Relaxed structures from a DFT study of these cases:
- tetrakis(dimethylamido)molybdenum adsorbed on a full inhibitor layer of bis(dimethylamino)dimethylsilane (bound by SiMe2(NMe2)2 → SiC6H17N2* + ½ H2; 2.0 per nm²) on bare Mo(110)
- the reaction Mo(NMe2)4 → C8H23MoN4* + H* (by C-H scission; Mo(NMe2)4 = tetrakis(dimethylamido)molybdenum) at a full inhibitor layer of bis(dimethylamino)dimethylsilane (bound by SiMe2(NMe2)2 → SiC6H17N2* + ½ H2; 2.0 per nm²) on bare Mo(110)
- the reaction Mo(NMe2)4 → Mo(NMe2)3* + NMe2* (Mo(NMe2)4 = tetrakis(dimethylamido)molybdenum) at a full inhibitor layer of bis(dimethylamino)dimethylsilane (bound by SiMe2(NMe2)2 → SiC6H17N2* + ½ H2; 2.0 per nm²) on bare Mo(110)
- the reaction [C6H17N2Si]* + Mo(NMe2)4 → NMe2* + [C6H17N2Si]Mo(NMe2)3* (Mo(NMe2)4 = tetrakis(dimethylamido)molybdenum) at a full inhibitor layer of bis(dimethylamino)dimethylsilane (bound by SiMe2(NMe2)2 → SiC6H17N2* + ½ H2; 2.0 per nm²) on bare Mo(110)
- tetrakis(dimethylamido)molybdenum adsorbed on a full inhibitor layer of bis(dimethylamino)dimethylsilane (bound by SiMe2(NMe2)2 → SiC6H17N2* + ½ H2; 2.0 per nm²), less one molecule per cell, on bare Mo(110)
- the reaction Mo(NMe2)4 → Mo(NMe2)3* + NMe2* (Mo(NMe2)4 = tetrakis(dimethylamido)molybdenum) at a full inhibitor layer of bis(dimethylamino)dimethylsilane (bound by SiMe2(NMe2)2 → SiC6H17N2* + ½ H2; 2.0 per nm²), less one molecule per cell, on bare Mo(110)

They can include metastable forms and reference structures, such as a clean host or a free molecule. Learned potentials proposed many of the starting structures, and made any amorphous part.

A slab (C26H75Mo89N10Si3, net moment 1 μB), relaxed in r2SCAN+rVV10 with the first 44 atoms held:
203
Lattice="12.9631 0 0 -6.1003 11.8623 0 0 0 30" pbc="T T F"
Mo 6.482 0 6
Mo 9.15 0.539 6
Mo 11.819 1.078 6
Mo 1.525 1.618 6
Mo 4.194 2.157 6
Mo 6.863 2.696 6
Mo 9.532 3.235 6
Mo -0.762 3.774 6
Mo 1.906 4.314 6
Mo 4.575 4.853 6
Mo 7.244 5.392 6
Mo -3.05 5.931 6
Mo -0.381 6.47 6
Mo 2.288 7.01 6
Mo 4.957 7.549 6
Mo 7.625 8.088 6
Mo -2.669 8.627 6
Mo 0 9.166 6
Mo 2.669 9.706 6
Mo 5.338 10.245 6
Mo -4.957 10.784 6
Mo -2.288 11.323 6
Mo 0 0 8.223
Mo 2.669 0.539 8.223
Mo 5.338 1.078 8.223
Mo 8.007 1.618 8.223
Mo 10.676 2.157 8.223
Mo 0.381 2.696 8.223
Mo 3.05 3.235 8.223
Mo 5.719 3.774 8.223
Mo 8.388 4.314 8.223
Mo -1.906 4.853 8.223
Mo 0.763 5.392 8.223
Mo 3.431 5.931 8.223
Mo 6.1 6.47 8.223
Mo 8.769 7.01 8.223
Mo -1.525 7.549 8.223
Mo 1.144 8.088 8.223
Mo 3.813 8.627 8.223
Mo 6.482 9.166 8.223
Mo -3.813 9.706 8.223
Mo -1.144 10.245 8.223
Mo 1.525 10.784 8.223
Mo 4.194 11.323 8.223
Mo 1.531 1.61 10.45
Mo 6.865 2.696 10.44
Mo -0.379 6.465 10.446
Mo 2.266 7.022 10.428
Mo 5.36 10.23 10.432
Mo -4.973 10.789 10.436
Mo 6.483 0.009 10.463
Mo 9.158 0.547 10.48
Mo 11.808 1.069 10.465
Mo 4.203 2.161 10.454
Mo 9.521 3.232 10.473
Mo -0.788 3.761 10.452
Mo 1.911 4.335 10.466
Mo 4.571 4.863 10.461
Mo 7.26 5.403 10.481
Mo -3.04 5.94 10.475
Mo 4.934 7.538 10.475
Mo 7.628 8.085 10.476
Mo -2.678 8.618 10.481
Mo -0.003 9.166 10.459
Mo 2.671 9.719 10.463
Mo -2.287 11.306 10.452
Mo 2.653 0.552 12.587
Mo 5.326 1.11 12.586
Mo 7.964 1.671 12.638
Mo 0.372 2.686 12.582
Mo 3.021 3.196 12.601
Mo 5.634 3.804 12.578
Mo 8.422 4.351 12.59
Mo -1.91 4.826 12.581
Mo 0.817 5.363 12.55
Mo 6.12 6.5 12.635
Mo -1.478 7.508 12.641
Mo 1.177 8.068 12.574
Mo 3.815 8.599 12.568
Mo 6.476 9.163 12.581
Mo -3.76 9.703 12.617
Mo -1.157 10.313 12.625
Mo 1.537 10.732 12.641
Mo 4.127 11.321 12.626
Mo 6.833 11.822 12.561
Mo 10.742 2.12 12.73
Mo 3.467 5.92 12.702
Mo 8.725 7.041 12.768
H 1.943 2.061 13.723
C 4.919 5.398 14.44
H 5.265 4.305 14.534
H 5.89 5.979 14.608
C -2.663 10.059 14.594
C 3.035 11.086 14.62
H -1.578 10.37 14.691
H 1.928 10.88 14.724
H 8.848 3.73 14.878
H 5.698 11.535 14.931
N 7.953 1.826 15.042
H -2.151 5.54 14.967
N -1.338 7.483 15.027
H 7.72 9.513 14.961
H -0.018 1.033 15.065
N 10.909 1.614 15.115
H 0.771 7.522 15.136
H 3.481 10.244 15.148
H -3.174 10.879 15.116
H 5.85 1.822 15.197
H 7.104 3.731 15.232
H -0.402 5.621 15.239
N 8.679 7.613 15.194
H 6.628 8.126 15.196
H 0.009 9.119 15.284
H 6.587 0.234 15.427
C 11.985 0.636 15.426
C 8.048 3.232 15.449
H 2.801 3.495 15.393
H 1.193 4.177 15.417
H 3.596 8.099 15.36
Si 9.347 0.812 15.513
H -0.75 3.205 15.504
C -1.358 6.088 15.489
Si -2.746 8.478 15.523
C 7.582 8.569 15.503
C 6.706 1.295 15.645
C -0.087 8.069 15.563
H 10.519 3.596 15.777
H 7.434 6.044 15.816
C 11.265 2.82 15.891
H 9.15 5.658 15.88
C 2.096 4.042 16.029
C 8.421 6.44 16.054
Si 4.346 5.591 16.242
H 4.8 9.136 16.163
C 4.07 8.328 16.324
H 12.071 0.471 16.51
H 8.258 3.34 16.527
N 2.656 5.299 16.47
H 3.03 1.171 16.567
H -1.514 6.009 16.578
H 7.533 8.781 16.581
H -1.735 11.725 16.621
H 6.683 1.456 16.733
H -0.042 7.964 16.654
H 1.838 3.387 16.876
N 4.714 7.157 16.863
H 11.386 2.587 16.957
H 5.123 3.349 16.97
H 3.289 8.723 16.997
C 3.775 0.613 17.126
H 8.43 6.716 17.118
C 5.294 4.372 17.318
H 6.373 4.537 17.335
C 9.362 0.682 17.388
H 0.896 5.93 17.424
C -2.666 8.665 17.396
H -0.113 10.569 17.393
C 1.97 5.837 17.625
H 1.598 10.177 17.576
H -1.91 9.393 17.69
H 3.983 11.784 17.703
H 8.388 0.394 17.789
H -3.617 9.04 17.783
H 9.644 1.619 17.875
H 2.35 6.83 17.874
H -2.446 7.729 17.919
H 5.958 8.275 18.127
C 0.642 10.254 18.115
C 5.284 7.408 18.167
N 4.044 0.904 18.386
H 4.937 4.427 18.352
H 3.29 2.879 18.466
H 2.074 5.197 18.519
H 5.861 6.555 18.52
H 0.384 9.244 18.471
H 2.135 1.609 18.943
H 4.513 7.638 18.922
C 3.18 1.928 18.989
N 0.731 11.202 19.204
H -3.715 11.181 19.477
H 7.798 1.983 19.687
H 2.734 10.759 19.679
Mo 5.305 0.397 19.829
H 3.441 2.085 20.041
H 6.973 3.528 19.981
C 1.75 10.801 20.163
C 7.264 2.569 20.439
H -3.596 9.696 20.427
C -3.443 10.785 20.455
H 1.545 9.804 20.583
N -2.068 11.104 20.775
N 6.115 1.83 20.932
H 1.803 11.519 20.983
H -4.141 11.188 21.206
H 7.964 2.791 21.257
H 4.988 3.544 21.492
C 5.37 2.596 21.908
H -1.714 9.337 21.889
C -1.634 10.43 21.983
H -0.591 10.678 22.202
H 4.522 2.016 22.28
H 6.002 2.852 22.769
H -2.237 10.729 22.854

A slab (C20H58Mo89N8Si2), relaxed in r2SCAN+rVV10 with the first 44 atoms held:
177
Lattice="12.9631 0 0 -6.1003 11.8623 0 0 0 27.5" pbc="T T F"
Mo 6.482 0 6
Mo 9.15 0.539 6
Mo 11.819 1.078 6
Mo 1.525 1.618 6
Mo 4.194 2.157 6
Mo 6.863 2.696 6
Mo 9.532 3.235 6
Mo -0.762 3.774 6
Mo 1.906 4.314 6
Mo 4.575 4.853 6
Mo 7.244 5.392 6
Mo -3.05 5.931 6
Mo -0.381 6.47 6
Mo 2.288 7.01 6
Mo 4.957 7.549 6
Mo 7.625 8.088 6
Mo -2.669 8.627 6
Mo 0 9.166 6
Mo 2.669 9.706 6
Mo 5.338 10.245 6
Mo -4.957 10.784 6
Mo -2.288 11.323 6
Mo 0 0 8.223
Mo 2.669 0.539 8.223
Mo 5.338 1.078 8.223
Mo 8.007 1.618 8.223
Mo 10.676 2.157 8.223
Mo 0.381 2.696 8.223
Mo 3.05 3.235 8.223
Mo 5.719 3.774 8.223
Mo 8.388 4.314 8.223
Mo -1.906 4.853 8.223
Mo 0.763 5.392 8.223
Mo 3.431 5.931 8.223
Mo 6.1 6.47 8.223
Mo 8.769 7.01 8.223
Mo -1.525 7.549 8.223
Mo 1.144 8.088 8.223
Mo 3.813 8.627 8.223
Mo 6.482 9.166 8.223
Mo -3.813 9.706 8.223
Mo -1.144 10.245 8.223
Mo 1.525 10.784 8.223
Mo 4.194 11.323 8.223
Mo 11.826 1.083 10.437
Mo 6.863 2.697 10.444
Mo -0.772 3.777 10.441
Mo -0.391 6.457 10.439
Mo 5.346 10.235 10.44
Mo -4.966 10.796 10.425
Mo 6.482 0.013 10.461
Mo 9.15 0.533 10.455
Mo 1.557 1.643 10.472
Mo 4.21 2.167 10.469
Mo 9.514 3.225 10.459
Mo 1.919 4.325 10.486
Mo 4.557 4.824 10.502
Mo 7.237 5.389 10.481
Mo -3.053 5.935 10.466
Mo 2.289 7.007 10.45
Mo 4.935 7.528 10.466
Mo 7.634 8.095 10.471
Mo -2.679 8.623 10.482
Mo -0.004 9.158 10.458
Mo 2.673 9.708 10.454
Mo -2.287 11.313 10.461
Mo 2.675 0.52 12.539
Mo 0.804 5.373 12.545
Mo 1.115 8.051 12.544
Mo 6.858 11.83 12.542
Mo 5.374 1.099 12.564
Mo 10.676 2.133 12.556
Mo 0.348 2.679 12.595
Mo 8.354 4.304 12.575
Mo -1.938 4.828 12.597
Mo 6.095 6.454 12.562
Mo -1.52 7.486 12.619
Mo 3.81 8.677 12.576
Mo 6.513 9.19 12.561
Mo -3.727 9.708 12.645
Mo -1.131 10.272 12.647
Mo 1.535 10.72 12.592
Mo 4.214 11.363 12.594
Mo 8.064 1.605 12.713
Mo 5.677 3.777 12.684
Mo 8.698 7.031 12.702
Mo 3.363 5.95 12.823
Mo 3.087 3.272 12.902
C 3.201 10.524 14.389
H 2.082 10.266 14.497
H 0.52 1.789 14.556
C -2.525 9.874 14.641
H 2.38 0.574 14.722
H -1.401 9.987 14.72
H 0.532 3.601 14.813
H -0.995 5.138 14.787
H 10.185 5.376 14.785
H 5.672 6.995 14.824
H 3.674 9.601 14.779
N 2.419 2.675 14.909
N 3.619 6.521 14.921
H 2.141 8.018 14.923
N -1.603 7.131 14.999
H 6.619 8.552 14.955
C 0.988 2.654 15.123
H 7.96 9.689 15.084
H 5.858 10.962 15.055
N 8.311 1.333 15.175
H 6.281 1.951 15.249
H 8.339 3.444 15.177
C -1.832 5.704 15.244
H 0.438 6.797 15.157
N 8.539 7.642 15.215
H -2.884 10.725 15.228
H 6.529 0.2 15.259
H 3.975 1.279 15.256
C 2.895 1.361 15.332
Mo 3.634 4.407 15.306
H 9.914 2.68 15.436
H 7.48 5.832 15.449
H -0.021 8.488 15.4
C 4.942 6.508 15.499
Si -2.816 8.307 15.549
C 7.578 8.738 15.462
C 6.913 1.15 15.639
H 5.355 5.467 15.556
C -0.305 7.455 15.61
C 2.762 7.475 15.638
C 8.851 2.613 15.676
Si 3.216 11.794 15.734
C 8.138 6.473 16.033
H -0.005 0.096 16.123
H 6.68 4.045 16.061
C 5.909 11.409 16.056
H 0.699 2.453 16.163
H 3.367 8.208 16.178
N 10.886 0.435 16.275
H -1.838 5.445 16.314
H 8.994 5.876 16.335
H 2.582 1.121 16.359
H 0.514 4.705 16.419
H 2.124 6.965 16.354
H 4.995 6.973 16.488
H 7.369 8.838 16.536
N 4.795 3.348 16.631
H 6.845 1.152 16.733
H -0.317 7.285 16.695
H 8.707 2.72 16.76
H 5.948 10.601 16.807
H 7.626 6.797 16.947
C 6.119 3.806 16.963
N 2.533 4.887 16.984
H 1.416 10.567 17.009
C 2.369 11.046 17.247
C 1.132 4.802 17.306
C -2.683 8.483 17.416
H 6.681 3.045 17.516
C 11.009 1.079 17.573
H 11.87 1.76 17.581
H 6.114 4.704 17.615
H 3.036 10.273 17.646
H 3.172 2.563 17.727
H -1.759 8.989 17.703
H 4.665 1.603 17.82
H 10.124 1.662 17.82
C 4.258 2.626 17.772
H 0.796 5.706 17.841
H -3.511 9.092 17.792
H -2.717 7.524 17.942
H 0.905 3.954 17.981
H 4.293 5.432 18.015
C 3.212 5.442 18.136
H 2.188 11.759 18.056
H 2.903 6.487 18.327
H 11.16 0.346 18.381
H 4.518 3.113 18.722
H 2.974 4.884 19.055

A slab (C20H58Mo89N8Si2), relaxed in r2SCAN+rVV10 with the first 44 atoms held:
177
Lattice="12.9631 0 0 -6.1003 11.8623 0 0 0 27.5" pbc="T T F"
Mo 6.482 0 6
Mo 9.15 0.539 6
Mo 11.819 1.078 6
Mo 1.525 1.618 6
Mo 4.194 2.157 6
Mo 6.863 2.696 6
Mo 9.532 3.235 6
Mo -0.762 3.774 6
Mo 1.906 4.314 6
Mo 4.575 4.853 6
Mo 7.244 5.392 6
Mo -3.05 5.931 6
Mo -0.381 6.47 6
Mo 2.288 7.01 6
Mo 4.957 7.549 6
Mo 7.625 8.088 6
Mo -2.669 8.627 6
Mo 0 9.166 6
Mo 2.669 9.706 6
Mo 5.338 10.245 6
Mo -4.957 10.784 6
Mo -2.288 11.323 6
Mo 0 0 8.223
Mo 2.669 0.539 8.223
Mo 5.338 1.078 8.223
Mo 8.007 1.618 8.223
Mo 10.676 2.157 8.223
Mo 0.381 2.696 8.223
Mo 3.05 3.235 8.223
Mo 5.719 3.774 8.223
Mo 8.388 4.314 8.223
Mo -1.906 4.853 8.223
Mo 0.763 5.392 8.223
Mo 3.431 5.931 8.223
Mo 6.1 6.47 8.223
Mo 8.769 7.01 8.223
Mo -1.525 7.549 8.223
Mo 1.144 8.088 8.223
Mo 3.813 8.627 8.223
Mo 6.482 9.166 8.223
Mo -3.813 9.706 8.223
Mo -1.144 10.245 8.223
Mo 1.525 10.784 8.223
Mo 4.194 11.323 8.223
Mo 11.813 1.069 10.449
Mo 4.198 2.161 10.45
Mo 7.249 5.383 10.44
Mo -0.378 6.472 10.446
Mo 2.275 6.999 10.449
Mo 5.347 10.248 10.439
Mo -4.969 10.786 10.429
Mo 6.481 0.003 10.474
Mo 9.137 0.539 10.483
Mo 1.543 1.632 10.469
Mo 6.849 2.693 10.456
Mo 9.517 3.226 10.455
Mo -0.751 3.778 10.464
Mo 1.924 4.347 10.493
Mo 4.561 4.828 10.504
Mo -3.034 5.949 10.452
Mo 4.933 7.531 10.474
Mo 7.629 8.098 10.455
Mo -2.666 8.638 10.463
Mo 0 9.158 10.47
Mo 2.667 9.713 10.462
Mo -2.294 11.314 10.469
Mo 2.621 0.526 12.529
Mo 8.377 4.328 12.537
Mo -1.9 4.888 12.55
Mo 1.121 8.059 12.549
Mo 3.809 8.633 12.508
Mo 5.389 1.104 12.593
Mo 10.691 2.174 12.598
Mo 0.365 2.71 12.558
Mo 5.712 3.778 12.594
Mo 0.823 5.374 12.636
Mo 6.128 6.483 12.601
Mo 8.768 7.04 12.552
Mo 6.514 9.216 12.566
Mo -1.154 10.264 12.618
Mo 4.205 11.322 12.614
Mo 6.832 11.848 12.572
Mo 8.018 1.635 12.718
Mo -1.549 7.515 12.707
Mo -3.783 9.685 12.667
Mo 1.566 10.77 12.687
Mo 3.106 3.173 12.836
Mo 3.408 5.94 12.838
H 5.74 7.582 14.429
H 4.421 0.599 14.471
H 10.307 3.167 14.573
C -2.659 10.109 14.58
H -1.526 10.254 14.65
H 3.952 10.743 14.611
C 2.829 10.904 14.584
H 6.041 5.786 14.73
H 10.745 1.406 14.801
N 2.979 2.17 14.841
N 4.03 6.419 14.911
H 1.671 0.472 15.043
H -1.83 5.276 15.008
C 5.444 6.666 15.038
H 2.477 9.93 14.957
N 8.681 1.903 15.065
H 0.887 2.038 15.088
Mo 3.21 4.398 15.075
H 7.625 9.886 15.137
H -3.026 11.018 15.065
C 4.169 1.407 15.212
C 10.109 2.238 15.163
H 8.173 3.942 15.239
N -1.803 7.379 15.18
H 3.721 8.478 15.204
H 5.025 2.066 15.323
H -0.081 3.821 15.322
H 9.538 6.029 15.269
H 0.181 6.656 15.263
C 1.791 1.512 15.392
C -2.371 6.073 15.544
H 2.286 7.455 15.492
H 0.027 8.41 15.452
C 3.366 7.516 15.609
H 6.867 2.829 15.652
C 7.941 2.985 15.73
C -0.425 7.448 15.713
Si -2.785 8.759 15.816
H 0.019 11.593 15.759
Si 8.501 0.276 15.863
H 5.763 6.934 16.048
H 4.031 0.853 16.149
C 7.562 9.384 16.111
H 10.43 2.454 16.191
N 1.623 4.658 16.231
N 8.539 8.307 16.207
H 6.547 8.984 16.207
H 5.112 11.224 16.174
C 0.291 4.101 16.312
H 1.818 1.477 16.493
H 6.432 5.01 16.48
C 6.791 0.057 16.554
N 4.586 3.963 16.575
H -2.257 5.871 16.62
H -0.397 4.834 16.743
H 3.62 7.523 16.681
H 8.227 3.074 16.789
H -0.415 7.331 16.805
H 7.685 10.144 16.904
H 6.365 0.946 17.02
H 0.264 3.22 16.973
C 4.872 11.668 17.142
N 9.578 0.186 17.221
C 5.69 4.668 17.193
H 11.647 0.667 17.284
H 3.103 2.639 17.32
H -1.028 9.732 17.336
H 0.738 11.134 17.313
C 8.328 7.571 17.448
C 1.906 5.347 17.486
H 7.331 7.119 17.451
C -2.023 9.303 17.452
C 4.054 3.08 17.606
H 2.953 5.636 17.552
H 1.291 6.251 17.588
H 9.053 6.767 17.565
H 5.36 5.543 17.786
H 4.754 2.265 17.853
H 6.214 4.005 17.897
H -2.667 10.085 17.871
H 5.118 10.932 17.919
H -1.962 8.505 18.197
H 1.675 4.697 18.341
H 8.396 8.22 18.336
C 9.262 0.791 18.499
H 3.885 3.633 18.542
H 8.203 1.042 18.563
H 9.839 1.714 18.673
H 9.496 0.105 19.324

A slab (C12H34Mo88N4Si2), relaxed in r2SCAN+rVV10 with the first 44 atoms held:
140
Lattice="12.9631 0 0 -6.1003 11.8623 0 0 0 25" pbc="T T F"
Mo 6.482 0 6
Mo 9.15 0.539 6
Mo 11.819 1.078 6
Mo 1.525 1.618 6
Mo 4.194 2.157 6
Mo 6.863 2.696 6
Mo 9.532 3.235 6
Mo -0.762 3.774 6
Mo 1.906 4.314 6
Mo 4.575 4.853 6
Mo 7.244 5.392 6
Mo -3.05 5.931 6
Mo -0.381 6.47 6
Mo 2.288 7.01 6
Mo 4.957 7.549 6
Mo 7.625 8.088 6
Mo -2.669 8.627 6
Mo 0 9.166 6
Mo 2.669 9.706 6
Mo 5.338 10.245 6
Mo -4.957 10.784 6
Mo -2.288 11.323 6
Mo 0 0 8.223
Mo 2.669 0.539 8.223
Mo 5.338 1.078 8.223
Mo 8.007 1.618 8.223
Mo 10.676 2.157 8.223
Mo 0.381 2.696 8.223
Mo 3.05 3.235 8.223
Mo 5.719 3.774 8.223
Mo 8.388 4.314 8.223
Mo -1.906 4.853 8.223
Mo 0.763 5.392 8.223
Mo 3.431 5.931 8.223
Mo 6.1 6.47 8.223
Mo 8.769 7.01 8.223
Mo -1.525 7.549 8.223
Mo 1.144 8.088 8.223
Mo 3.813 8.627 8.223
Mo 6.482 9.166 8.223
Mo -3.813 9.706 8.223
Mo -1.144 10.245 8.223
Mo 1.525 10.784 8.223
Mo 4.194 11.323 8.223
Mo 6.86 2.696 10.444
Mo -0.381 6.468 10.442
Mo 2.283 7.009 10.446
Mo -4.974 10.796 10.44
Mo 6.477 0.009 10.454
Mo 9.14 0.53 10.477
Mo 11.812 1.073 10.472
Mo 1.532 1.619 10.469
Mo 4.197 2.158 10.454
Mo 9.519 3.22 10.469
Mo -0.769 3.77 10.45
Mo 1.906 4.314 10.462
Mo 4.579 4.849 10.462
Mo 7.262 5.405 10.468
Mo -3.04 5.944 10.459
Mo 4.946 7.548 10.464
Mo 7.633 8.099 10.476
Mo -2.679 8.621 10.477
Mo -0.001 9.167 10.465
Mo 2.661 9.714 10.462
Mo 5.348 10.243 10.454
Mo -2.288 11.312 10.46
Mo 8.388 4.351 12.547
Mo 2.669 0.564 12.582
Mo 5.347 1.101 12.574
Mo 10.69 2.167 12.606
Mo 0.392 2.688 12.596
Mo 3.069 3.23 12.607
Mo 5.703 3.782 12.595
Mo -1.908 4.84 12.579
Mo 0.809 5.353 12.552
Mo 3.437 5.916 12.62
Mo 6.079 6.455 12.572
Mo -1.493 7.496 12.641
Mo 1.159 8.053 12.576
Mo 3.804 8.578 12.556
Mo 6.496 9.185 12.59
Mo -3.765 9.714 12.624
Mo -1.15 10.3 12.627
Mo 4.19 11.324 12.618
Mo 6.859 11.859 12.588
Mo 7.989 1.622 12.718
Mo 8.724 7.04 12.739
Mo 1.555 10.764 12.673
C -2.66 9.967 14.604
C 2.807 10.8 14.582
H 3.906 11.086 14.647
H -1.557 10.184 14.701
H 9.897 3.186 14.898
H -2.237 5.399 14.921
H 10.462 1.487 14.971
N -1.399 7.347 15.021
H 7.696 9.466 15.019
H 2.817 9.782 15.005
N 8.346 1.76 15.083
H 0.706 7.353 15.136
N 8.609 7.525 15.125
H 6.567 8.087 15.077
H -0.488 5.46 15.239
H -3.102 10.805 15.16
H 7.611 3.726 15.28
H -0.029 8.955 15.315
H 5.699 0.112 15.385
C 9.724 2.207 15.369
H 6.394 2.479 15.506
C -1.446 5.939 15.461
Si -2.803 8.362 15.499
C 7.518 8.48 15.465
H 8.971 5.491 15.636
C -0.14 7.904 15.575
C 7.432 2.738 15.713
H 7.287 5.99 15.663
Si 8.146 0.093 15.806
C 8.305 6.305 15.906
C 0.244 11.759 16.241
H 9.913 2.295 16.447
H -1.638 5.849 16.54
H 4.644 10.951 16.493
H 7.418 8.597 16.553
H 0.058 10.73 16.558
H -0.096 7.78 16.666
H 7.597 2.794 16.8
H 8.37 6.494 16.986
H 6.039 0.549 17.061
N 2.915 11.847 17.304
C -2.723 8.565 17.367
C 4.301 11.434 17.407
H 11.072 0.421 17.61
H -1.873 9.201 17.629
H -3.617 9.067 17.744
H -2.615 7.625 17.913
H 4.425 10.717 18.229
C 8.566 0.578 18.548
H 7.52 0.873 18.492
H 9.155 1.47 18.813
H 2.57 11.729 19.378

A slab (C20H58Mo89N8Si2), relaxed in r2SCAN+rVV10 with the first 44 atoms held:
177
Lattice="12.9631 0 0 -6.1003 11.8623 0 0 0 27.5" pbc="T T F"
Mo 6.482 0 6
Mo 9.15 0.539 6
Mo 11.819 1.078 6
Mo 1.525 1.618 6
Mo 4.194 2.157 6
Mo 6.863 2.696 6
Mo 9.532 3.235 6
Mo -0.762 3.774 6
Mo 1.906 4.314 6
Mo 4.575 4.853 6
Mo 7.244 5.392 6
Mo -3.05 5.931 6
Mo -0.381 6.47 6
Mo 2.288 7.01 6
Mo 4.957 7.549 6
Mo 7.625 8.088 6
Mo -2.669 8.627 6
Mo 0 9.166 6
Mo 2.669 9.706 6
Mo 5.338 10.245 6
Mo -4.957 10.784 6
Mo -2.288 11.323 6
Mo 0 0 8.223
Mo 2.669 0.539 8.223
Mo 5.338 1.078 8.223
Mo 8.007 1.618 8.223
Mo 10.676 2.157 8.223
Mo 0.381 2.696 8.223
Mo 3.05 3.235 8.223
Mo 5.719 3.774 8.223
Mo 8.388 4.314 8.223
Mo -1.906 4.853 8.223
Mo 0.763 5.392 8.223
Mo 3.431 5.931 8.223
Mo 6.1 6.47 8.223
Mo 8.769 7.01 8.223
Mo -1.525 7.549 8.223
Mo 1.144 8.088 8.223
Mo 3.813 8.627 8.223
Mo 6.482 9.166 8.223
Mo -3.813 9.706 8.223
Mo -1.144 10.245 8.223
Mo 1.525 10.784 8.223
Mo 4.194 11.323 8.223
Mo 6.863 2.702 10.445
Mo 9.524 3.226 10.449
Mo -3.032 5.937 10.448
Mo 7.63 8.091 10.44
Mo 5.344 10.245 10.426
Mo -4.971 10.776 10.433
Mo 6.478 0.013 10.467
Mo 9.146 0.534 10.461
Mo 11.811 1.07 10.451
Mo 1.547 1.628 10.469
Mo 4.199 2.16 10.452
Mo -0.749 3.779 10.454
Mo 1.925 4.342 10.51
Mo 4.555 4.821 10.5
Mo 7.234 5.387 10.456
Mo -0.37 6.469 10.457
Mo 2.295 7.017 10.471
Mo 4.939 7.533 10.473
Mo -2.661 8.625 10.468
Mo -0.006 9.159 10.47
Mo 2.668 9.726 10.46
Mo -2.298 11.306 10.468
Mo 2.655 0.495 12.52
Mo 10.698 2.147 12.55
Mo 5.374 1.106 12.552
Mo 0.368 2.689 12.585
Mo 5.663 3.802 12.612
Mo 8.391 4.314 12.558
Mo -1.896 4.857 12.566
Mo 0.783 5.357 12.63
Mo 6.14 6.465 12.569
Mo 8.756 7.025 12.551
Mo 1.088 8.066 12.566
Mo 3.883 8.635 12.602
Mo 6.501 9.18 12.572
Mo -1.185 10.296 12.634
Mo 1.53 10.776 12.615
Mo 6.828 11.816 12.559
Mo 8.028 1.671 12.675
Mo -1.559 7.527 12.707
Mo -3.816 9.651 12.652
Mo 4.148 11.35 12.659
Mo 3.094 3.173 12.827
Mo 3.378 5.994 12.879
N 3.584 7.618 14.493
H 1.673 8.6 14.528
C -2.779 10.21 14.543
H -1.68 10.53 14.62
H 1.883 10.778 14.65
C 3.002 11.002 14.574
H 0.567 2.561 14.822
N 2.704 2.562 14.933
H 8.319 4.008 14.878
H 1.339 0.956 14.979
Mo 3.208 4.631 15.036
H -2.05 5.327 15.019
H 5.645 7.553 14.978
H 3.432 10.117 15.05
H -3.28 11.081 14.992
N 8.253 1.908 15.118
H 6.325 2.72 15.128
H 3.854 0.784 15.178
H 9.903 3.226 15.201
H 6.409 5.494 15.227
N -1.921 7.421 15.202
C 2.337 7.965 15.168
H 6.378 0.963 15.346
C 1.406 2.012 15.286
H 9.346 6.151 15.277
H -0.011 6.565 15.262
H 5.649 11.292 15.253
C 8.841 3.212 15.444
C 4.69 7.833 15.43
H 7.498 9.779 15.409
H 1.795 7.085 15.485
H -0.055 8.321 15.503
C 6.868 1.904 15.611
C -2.562 6.146 15.553
C 3.683 1.746 15.67
H 4.624 2.266 15.723
C -0.554 7.384 15.734
H 4.761 8.895 15.703
Si 9.155 0.505 15.799
H -0.028 4.106 15.843
Si -2.743 8.897 15.84
H 2.507 8.614 16.039
C 6.116 5.211 16.241
C 5.642 11.789 16.23
N 10.753 0.989 16.264
N 4.784 4.65 16.272
H 12.738 0.34 16.402
H 1.225 2.052 16.369
N 1.761 5.087 16.398
H 4.559 7.259 16.353
C 7.614 9.411 16.435
H 8.697 3.467 16.505
N -4.273 8.447 16.513
H 6.842 4.482 16.618
H -2.464 5.925 16.627
H 3.332 1.548 16.693
H 6.823 2.04 16.701
C 0.484 4.488 16.726
H 6.673 8.939 16.733
H -0.551 7.239 16.822
H 6.201 6.094 16.892
H -0.759 9.996 16.938
H 5.47 11.03 17.014
H -5.191 10.272 17.107
H -0.181 5.22 17.2
H 1.19 11.398 17.193
C -1.724 9.601 17.266
H 3.147 6.331 17.41
C 2.184 11.81 17.376
C 10.906 1.749 17.497
H -1.082 2.248 17.506
H 0.601 3.672 17.457
C 2.147 5.918 17.532
H 10.141 2.518 17.595
C 4.579 4.048 17.583
H 3.57 3.649 17.685
H 1.453 6.76 17.671
H -2.296 10.444 17.669
H 5.29 3.228 17.762
C 8.707 7.825 17.829
H 2.79 11.012 17.819
H -3.393 7.17 17.952
H 7.806 7.217 17.972
H 8.186 0.732 18.132
H -1.538 8.911 18.092
H 10.852 1.108 18.392
H 4.737 4.788 18.38
H 2.13 5.336 18.466
H -4.225 8.57 18.64
